Relaxed surfaces of CsF (Pm-3m)

Miller indices refer to the conventional cell with roughly a = 3.7 Å. A slab's termination, or an adsorbate's site, needn't be the most stable one. Unless it was free, the lattice is the bulk crystal's, which may come from another functional.

A (211) slab (22 Cs and 22 F atoms), relaxed in r2SCAN+rVV10 with the first 24 atoms held:
44
Lattice="6.2332 0 0 0 10.1788 0 0 0 32.541" pbc="T T F"
Cs 0 2.545 12.598
F 3.117 2.545 12.598
Cs 0 7.634 12.598
F 3.117 7.634 12.598
F 1.039 0 14.067
Cs 4.155 0 14.067
F 1.039 5.089 14.067
Cs 4.155 5.089 14.067
Cs 2.078 2.545 15.536
F 5.194 2.545 15.536
Cs 2.078 7.634 15.536
F 5.194 7.634 15.536
Cs 0 0 17.005
F 3.117 0 17.005
Cs 0 5.089 17.005
F 3.117 5.089 17.005
F 1.039 2.545 18.474
Cs 4.155 2.545 18.474
F 1.039 7.634 18.474
Cs 4.155 7.634 18.474
Cs 2.078 0 19.943
F 5.194 0 19.943
Cs 2.078 5.089 19.943
F 5.194 5.089 19.943
Cs 0.806 0 7.965
F 3.688 0 8.182
Cs 4.325 2.405 9.578
Cs 4.325 7.775 9.578
F 1.166 2.336 9.663
F 1.166 7.843 9.663
Cs 1.94 5.089 10.934
F 5.09 5.089 11.078
F 5.217 0 11.199
Cs 2.113 0 11.255
F 3.094 7.634 21.342
Cs 6.198 7.634 21.286
F 3.221 2.545 21.463
Cs 0.138 2.545 21.607
F 0.912 5.298 22.878
F 0.912 9.97 22.878
Cs 3.986 5.229 22.963
Cs 3.986 10.038 22.963
F 4.623 7.634 24.359
Cs 1.272 7.634 24.576

A (211) slab (11 Cs and 11 F atoms), relaxed in r2SCAN+rVV10 with the first 10 atoms held:
22
Lattice="5.0894 0 0 0 6.2332 0 0 0 31.0719" pbc="T T F"
Cs 2.545 0 12.598
F 2.545 3.117 12.598
F 0 1.039 14.067
Cs 0 4.155 14.067
Cs 2.545 2.078 15.536
F 2.545 5.194 15.536
Cs 0 0 17.005
F 0 3.117 17.005
F 2.545 1.039 18.474
Cs 2.545 4.155 18.474
Cs 0 0.311 8.257
F 0 3.231 8.424
Cs 2.545 4.005 9.525
F 2.545 0.89 9.614
Cs 0 2.136 11.248
F 0 5.275 11.165
Cs 0 2.02 19.824
F 0 5.114 19.907
Cs 2.545 0.151 21.546
F 2.545 3.265 21.458
F 0 0.925 22.648
Cs 0 3.844 22.815

A (100) slab (8 Cs and 8 F atoms), relaxed in r2SCAN+rVV10 with the first 6 atoms held:
16
Lattice="5.0894 0 0 0 5.0894 0 0 0 30.775" pbc="T T F"
F 2.545 0 13.588
F 0 2.545 13.588
Cs 0 0 15.388
Cs 2.545 2.545 15.388
F 2.545 0 17.187
F 0 2.545 17.187
Cs 0 0 8.519
F 2.545 0 9.862
F 0 2.545 9.862
Cs 2.545 2.545 11.331
Cs 0 0 12.018
Cs 2.545 2.545 18.757
Cs 0 0 19.444
F 2.545 0 20.913
F 0 2.545 20.913
Cs 2.545 2.545 22.256

A (111) slab (16 Cs and 16 F atoms), relaxed in r2SCAN+rVV10 with the first 14 atoms held:
32
Lattice="5.0894 0 0 0 8.8151 0 0 0 33.0019" pbc="T T F"
F 2.545 1.469 13.384
F 0 5.877 13.384
Cs 0 0 14.423
Cs 2.545 4.408 14.423
F 0 2.938 15.462
F 2.545 7.346 15.462
Cs 2.545 1.469 16.501
Cs 0 5.877 16.501
F 0 0 17.54
F 2.545 4.408 17.54
Cs 0 2.938 18.579
Cs 2.545 7.346 18.579
F 2.545 1.469 19.618
F 0 5.877 19.618
Cs 0 0 8.431
F 2.545 7.698 9.123
F 0 2.745 9.328
Cs 0 5.501 10.082
Cs 2.545 1.79 10.303
F 0 0.045 11.282
F 2.545 4.457 11.397
Cs 2.545 7.379 12.189
Cs 0 2.908 12.502
Cs 2.545 4.438 20.5
Cs 0 8.782 20.813
F 0 2.889 21.605
F 2.545 7.301 21.72
Cs 0 5.556 22.699
Cs 2.545 1.845 22.92
F 2.545 4.601 23.674
F 0 8.463 23.879
Cs 2.545 7.346 24.571

A (221) slab (26 Cs and 26 F atoms), relaxed in r2SCAN+rVV10 with the first 22 atoms held:
52
Lattice="8.0471 0 0 -3.2188 9.6565 0 0 0 31.9746" pbc="T T F"
F 5.633 4.56 12.988
F 4.024 9.388 12.988
Cs 0 2.682 13.588
Cs -1.609 7.511 13.588
F 2.414 0.805 14.188
F 0.805 5.633 14.188
Cs 3.219 3.755 14.788
Cs 1.609 8.584 14.788
F 5.633 1.878 15.388
F 4.024 6.706 15.388
Cs 0 0 15.987
Cs -1.609 4.828 15.987
F 0.805 2.951 16.587
F -0.805 7.779 16.587
Cs 3.219 1.073 17.187
Cs 1.609 5.901 17.187
F 4.024 4.024 17.787
F 2.414 8.852 17.787
Cs 6.438 2.146 18.386
Cs 4.828 6.974 18.386
F 0.805 0.268 18.986
F -0.805 5.096 18.986
F 0.872 0.25 8.423
Cs 1.472 2.927 8.699
Cs -0.186 8.217 8.803
F 2.218 6.061 9.414
F 3.874 1.348 9.488
Cs 3.379 9.038 9.632
Cs 4.726 4.284 9.971
F -0.75 2.562 10.591
F -2.332 7.154 10.592
Cs 0.058 5.368 11.246
Cs 1.596 0.56 11.335
F 2.444 3.49 11.744
F 0.776 8.316 11.757
Cs 4.911 1.532 12.287
Cs 3.233 6.516 12.354
Cs 1.595 3.141 19.621
Cs -0.083 8.125 19.688
F 4.052 1.34 20.218
F 2.384 6.166 20.23
Cs 3.232 9.096 20.64
Cs 4.77 4.289 20.728
F 7.161 2.502 21.382
F 5.578 7.094 21.384
Cs 0.102 5.373 22.004
Cs 1.45 0.618 22.342
F 0.954 8.308 22.487
F 2.611 3.596 22.56
Cs 5.014 1.44 23.171
Cs 3.356 6.73 23.276
F 3.956 9.406 23.552

A (210) slab (20 Cs and 20 F atoms), relaxed in r2SCAN+rVV10 with the first 18 atoms held:
40
Lattice="7.1975 0 0 0 8.0471 0 0 0 32.4741" pbc="T T F"
Cs 0 6.438 13.018
Cs 3.599 6.438 13.018
F 1.799 0.805 13.823
F 5.398 0.805 13.823
Cs 0 3.219 14.628
Cs 3.599 3.219 14.628
F 1.799 5.633 15.432
F 5.398 5.633 15.432
Cs 0 0 16.237
Cs 3.599 0 16.237
F 1.799 2.414 17.042
F 5.398 2.414 17.042
Cs 0 4.828 17.846
Cs 3.599 4.828 17.846
F 1.799 7.242 18.651
F 5.398 7.242 18.651
Cs 0 1.609 19.456
Cs 3.599 1.609 19.456
Cs 0 0.506 8.318
F 1.67 2.566 9.186
F 5.527 2.566 9.186
Cs 0 4.811 9.802
Cs 3.599 4.761 9.842
F 1.689 7.167 10.431
F 5.509 7.167 10.431
Cs 3.599 1.308 10.925
Cs 0 1.68 11.586
F 1.781 4.114 12.2
F 5.417 4.114 12.2
F 1.818 3.933 20.274
F 5.379 3.933 20.274
Cs 3.599 6.367 20.888
Cs 0 6.739 21.549
F 1.91 0.88 22.043
F 5.288 0.88 22.043
Cs 0 3.286 22.632
Cs 3.599 3.236 22.672
F 1.929 5.481 23.288
F 5.269 5.481 23.288
Cs 3.599 7.541 24.156

A (111) slab (16 Cs and 16 F atoms), relaxed in r2SCAN+rVV10 with the first 14 atoms held:
32
Lattice="5.0894 0 0 0 8.8151 0 0 0 33.0019" pbc="T T F"
Cs 2.545 1.469 13.384
Cs 0 5.877 13.384
F 0 0 14.423
F 2.545 4.408 14.423
Cs 0 2.938 15.462
Cs 2.545 7.346 15.462
F 2.545 1.469 16.501
F 0 5.877 16.501
Cs 0 0 17.54
Cs 2.545 4.408 17.54
F 0 2.938 18.579
F 2.545 7.346 18.579
Cs 2.545 1.469 19.618
Cs 0 5.877 19.618
F 0 0.138 8.406
Cs 2.545 7.823 8.805
Cs 0 2.788 9.235
F 2.545 1.649 10.259
F 0 5.745 10.29
Cs 2.545 4.541 11.302
Cs 0 8.7 11.33
F 0 2.93 12.326
F 2.545 7.369 12.347
F 2.545 4.416 20.676
F 0 8.792 20.655
Cs 0 2.805 21.7
Cs 2.545 7.461 21.672
F 2.545 1.601 22.712
F 0 5.697 22.742
Cs 2.545 4.558 23.767
Cs 0 8.338 24.197
F 2.545 7.208 24.596

A (210) slab (20 Cs and 20 F atoms), relaxed in r2SCAN+rVV10 with the first 18 atoms held:
40
Lattice="7.1975 0 0 0 8.0471 0 0 0 32.4741" pbc="T T F"
F 1.799 5.633 13.018
F 5.398 5.633 13.018
Cs 0 0 13.823
Cs 3.599 0 13.823
F 1.799 2.414 14.628
F 5.398 2.414 14.628
Cs 0 4.828 15.432
Cs 3.599 4.828 15.432
F 1.799 7.242 16.237
F 5.398 7.242 16.237
Cs 0 1.609 17.042
Cs 3.599 1.609 17.042
F 1.799 4.024 17.846
F 5.398 4.024 17.846
Cs 0 6.438 18.651
Cs 3.599 6.438 18.651
F 1.799 0.805 19.456
F 5.398 0.805 19.456
F 1.799 7.778 8.586
Cs 0.033 1.879 9.054
Cs 3.566 1.879 9.054
F 1.799 3.927 10.005
F 5.398 4.01 9.973
Cs 0.038 6.357 10.44
Cs 3.561 6.357 10.44
F 5.398 0.723 11.053
F 1.799 0.915 11.523
Cs 0.001 3.253 12.297
Cs 3.598 3.253 12.297
Cs 3.6 3.184 20.177
Cs 7.197 3.184 20.177
F 5.398 5.523 20.951
F 1.799 5.715 21.421
Cs 3.637 0.081 22.034
Cs 7.159 0.081 22.034
F 1.799 2.428 22.501
F 5.398 2.511 22.469
Cs 3.631 4.559 23.42
Cs 7.165 4.559 23.42
F 5.398 6.707 23.888

A (111) slab (22 Cs and 22 F atoms), relaxed in r2SCAN+rVV10 with the first 10 atoms held:
44
Lattice="5.0894 0 0 0 8.8151 0 0 0 39.2352" pbc="T T F"
F 0 0 17.54
F 2.545 4.408 17.54
Cs 0 2.938 18.579
Cs 2.545 7.346 18.579
F 2.545 1.469 19.618
F 0 5.877 19.618
Cs 0 0 20.656
Cs 2.545 4.408 20.656
F 0 2.938 21.695
F 2.545 7.346 21.695
Cs 0 0.032 8.393
F 2.545 7.792 9.072
F 0 2.794 9.246
Cs 0 5.509 10.143
Cs 2.545 1.964 10.203
F 0 0.077 11.241
F 2.545 4.552 11.364
Cs 2.545 7.547 12.009
Cs 0 2.824 12.592
F 2.545 1.506 13.336
F 0 5.887 13.282
Cs 2.545 4.657 14.327
Cs 0 8.613 14.441
F 0 2.988 15.483
F 2.545 7.358 15.477
Cs 2.545 1.544 16.41
Cs 0 5.813 16.586
Cs 0 5.941 22.649
Cs 2.545 1.395 22.825
F 2.545 4.395 23.759
F 0 8.765 23.752
Cs 0 3.14 24.794
Cs 2.545 7.096 24.908
F 2.545 1.432 25.899
F 0 5.867 25.953
Cs 0 0.115 26.643
Cs 2.545 4.207 27.227
F 2.545 7.202 27.871
F 0 2.861 27.995
Cs 2.545 0.974 29.032
Cs 0 6.245 29.092
F 0 0.145 29.989
F 2.545 3.961 30.163
Cs 0 2.906 30.842

A (211) slab (30 Cs and 30 F atoms), relaxed in r2SCAN+rVV10 with the first 16 atoms held:
60
Lattice="6.2332 0 0 0 10.1788 0 0 0 38.4178" pbc="T T F"
Cs 0 0 17.005
F 3.117 0 17.005
Cs 0 5.089 17.005
F 3.117 5.089 17.005
F 1.039 2.545 18.474
Cs 4.155 2.545 18.474
F 1.039 7.634 18.474
Cs 4.155 7.634 18.474
Cs 2.078 0 19.943
F 5.194 0 19.943
Cs 2.078 5.089 19.943
F 5.194 5.089 19.943
Cs 0 2.545 21.413
F 3.117 2.545 21.413
Cs 0 7.634 21.413
F 3.117 7.634 21.413
Cs 0.803 0.001 7.983
F 3.642 0 8.239
F 1.125 2.355 9.66
Cs 4.319 2.366 9.68
F 1.125 7.824 9.659
Cs 4.32 7.813 9.679
Cs 1.751 5.09 10.63
F 5.065 5.09 11.025
Cs 2.051 -0.001 11.315
F 5.246 0 11.263
F 3.121 2.523 12.587
F 3.121 7.656 12.587
Cs 0.037 2.614 12.694
Cs 0.036 7.565 12.695
Cs 3.958 5.089 13.852
F 0.995 5.09 13.993
F 1.068 0 14.133
Cs 4.222 0.001 14.09
F 5.208 2.528 15.546
F 5.208 7.651 15.547
Cs 2.12 2.53 15.58
Cs 2.12 7.649 15.579
Cs 4.113 5.104 22.838
Cs 4.113 10.164 22.838
F 1.025 5.106 22.872
F 1.026 10.162 22.871
Cs 2.011 7.634 24.328
F 5.166 7.634 24.285
F 5.238 2.545 24.425
Cs 2.275 2.545 24.566
Cs 6.197 0.07 25.723
Cs 6.196 5.02 25.723
F 3.112 5.112 25.831
F 3.112 10.157 25.831
Cs 4.182 7.635 27.102
F 0.988 7.634 27.155
F 1.169 2.544 27.393
Cs 4.482 2.544 27.788
Cs 1.914 5.268 28.738
Cs 1.914 10 28.739
F 5.108 5.279 28.758
F 5.109 9.989 28.759
F 2.591 7.634 30.179
Cs 5.43 7.633 30.435

A (211) slab (15 Cs and 15 F atoms), relaxed in r2SCAN+rVV10 with the first 10 atoms held:
30
Lattice="5.0894 0 0 0 6.2332 0 0 0 36.9486" pbc="T T F"
Cs 2.545 2.078 15.536
F 2.545 5.194 15.536
Cs 0 0 17.005
F 0 3.117 17.005
F 2.545 1.039 18.474
Cs 2.545 4.155 18.474
Cs 0 2.078 19.943
F 0 5.194 19.943
Cs 2.545 0 21.413
F 2.545 3.117 21.413
Cs 0 0.245 8.342
F 0 3.146 8.392
Cs 2.545 3.853 9.387
F 2.545 0.853 9.601
F 0 5.238 11.13
Cs 0 2.182 11.34
Cs 2.545 6.106 12.425
F 2.545 3.099 12.567
F 0 1.054 14.113
Cs 0 4.241 14.16
F 0 1.024 22.836
Cs 0 4.07 22.788
F 2.545 5.212 24.381
Cs 2.545 2.205 24.523
Cs 0 6.129 25.609
F 0 3.073 25.818
F 2.545 1.224 27.348
Cs 2.545 4.458 27.562
Cs 0 1.833 28.607
F 0 5.165 28.557

A (111) slab (22 Cs and 22 F atoms), relaxed in r2SCAN+rVV10 with the first 10 atoms held:
44
Lattice="5.0894 0 0 0 8.8151 0 0 0 39.2352" pbc="T T F"
Cs 0 0 17.54
Cs 2.545 4.408 17.54
F 0 2.938 18.579
F 2.545 7.346 18.579
Cs 2.545 1.469 19.618
Cs 0 5.877 19.618
F 0 0 20.656
F 2.545 4.408 20.656
Cs 0 2.938 21.695
Cs 2.545 7.346 21.695
F 0 0.196 8.377
Cs 2.545 7.952 8.697
Cs 0 2.801 9.312
F 2.545 1.68 10.235
F 0 5.812 10.264
Cs 2.545 4.745 11.222
Cs 0 8.579 11.348
F 0 2.994 12.315
F 2.545 7.409 12.361
Cs 2.545 1.626 13.196
Cs 0 5.772 13.539
F 0 0.014 14.429
F 2.545 4.441 14.381
Cs 2.545 7.467 15.414
Cs 0 2.841 15.482
F 2.545 1.49 16.507
F 0 5.88 16.51
F 2.545 1.448 22.729
F 0 5.874 22.726
Cs 0 0.097 23.753
Cs 2.545 4.286 23.821
F 0 2.924 24.806
F 2.545 7.312 24.854
Cs 0 5.981 25.696
Cs 2.545 1.312 26.039
F 2.545 4.344 26.874
F 0 8.76 26.92
Cs 0 3.174 27.887
Cs 2.545 7.009 28.013
F 2.545 1.259 29.001
F 0 5.941 28.971
Cs 0 0.137 29.923
Cs 2.545 3.801 30.539
F 0 2.743 30.858

A (221) slab (36 Cs and 36 F atoms), relaxed in r2SCAN+rVV10 with the first 22 atoms held:
72
Lattice="8.0471 0 0 -3.2188 9.6565 0 0 0 37.9725" pbc="T T F"
Cs 0 0 15.987
Cs -1.609 4.828 15.987
F 0.805 2.951 16.587
F -0.805 7.779 16.587
Cs 3.219 1.073 17.187
Cs 1.609 5.901 17.187
F 4.024 4.024 17.787
F 2.414 8.852 17.787
Cs 6.438 2.146 18.386
Cs 4.828 6.974 18.386
F 0.805 0.268 18.986
F -0.805 5.096 18.986
Cs 1.609 3.219 19.586
Cs 0 8.047 19.586
F 4.024 1.341 20.186
F 2.414 6.169 20.186
Cs 4.828 4.292 20.786
Cs 3.219 9.12 20.786
F -0.805 2.414 21.385
F -2.414 7.242 21.385
Cs 1.609 0.536 21.985
Cs 0 5.365 21.985
F 0.905 0.227 8.388
Cs 1.485 2.891 8.656
Cs -0.142 8.255 8.849
F 2.27 6.055 9.395
F 3.847 1.367 9.47
Cs 3.493 8.847 9.543
Cs 4.703 4.314 9.992
F -0.706 2.551 10.596
F -2.324 7.143 10.569
Cs 0.084 5.335 11.2
Cs 1.568 0.608 11.388
F 2.447 3.494 11.751
F 0.788 8.301 11.756
Cs 5.002 1.44 12.146
Cs 3.21 6.539 12.408
F 5.632 4.553 12.939
F 4.047 9.356 12.973
Cs -1.584 7.459 13.584
Cs -0.046 2.742 13.661
F 2.415 0.788 14.227
F 0.799 5.632 14.156
Cs 3.291 3.681 14.664
Cs 1.589 8.629 14.808
F 5.664 1.872 15.382
F 4.033 6.709 15.371
F 2.383 3.493 22.591
F 0.795 8.312 22.602
Cs 3.239 6.392 23.165
Cs 4.756 1.683 23.309
F 5.632 4.577 23.745
F 4.03 9.389 23.817
Cs 0.046 2.623 24.311
Cs -1.635 7.562 24.389
F 2.415 0.811 25.033
F 0.781 5.665 24.999
Cs 1.618 8.483 25.565
Cs 3.045 3.925 25.827
F 5.6 1.871 26.222
F 4.04 6.72 26.217
Cs -1.568 4.757 26.584
Cs 7.963 0.03 26.772
F 0.706 2.813 27.377
F -0.895 7.879 27.404
Cs 3.344 1.051 27.981
Cs 1.335 6.174 28.43
F 4.2 3.998 28.503
F 2.558 8.967 28.578
Cs 4.97 6.766 29.124
Cs 6.562 2.473 29.316
F -0.905 5.138 29.585
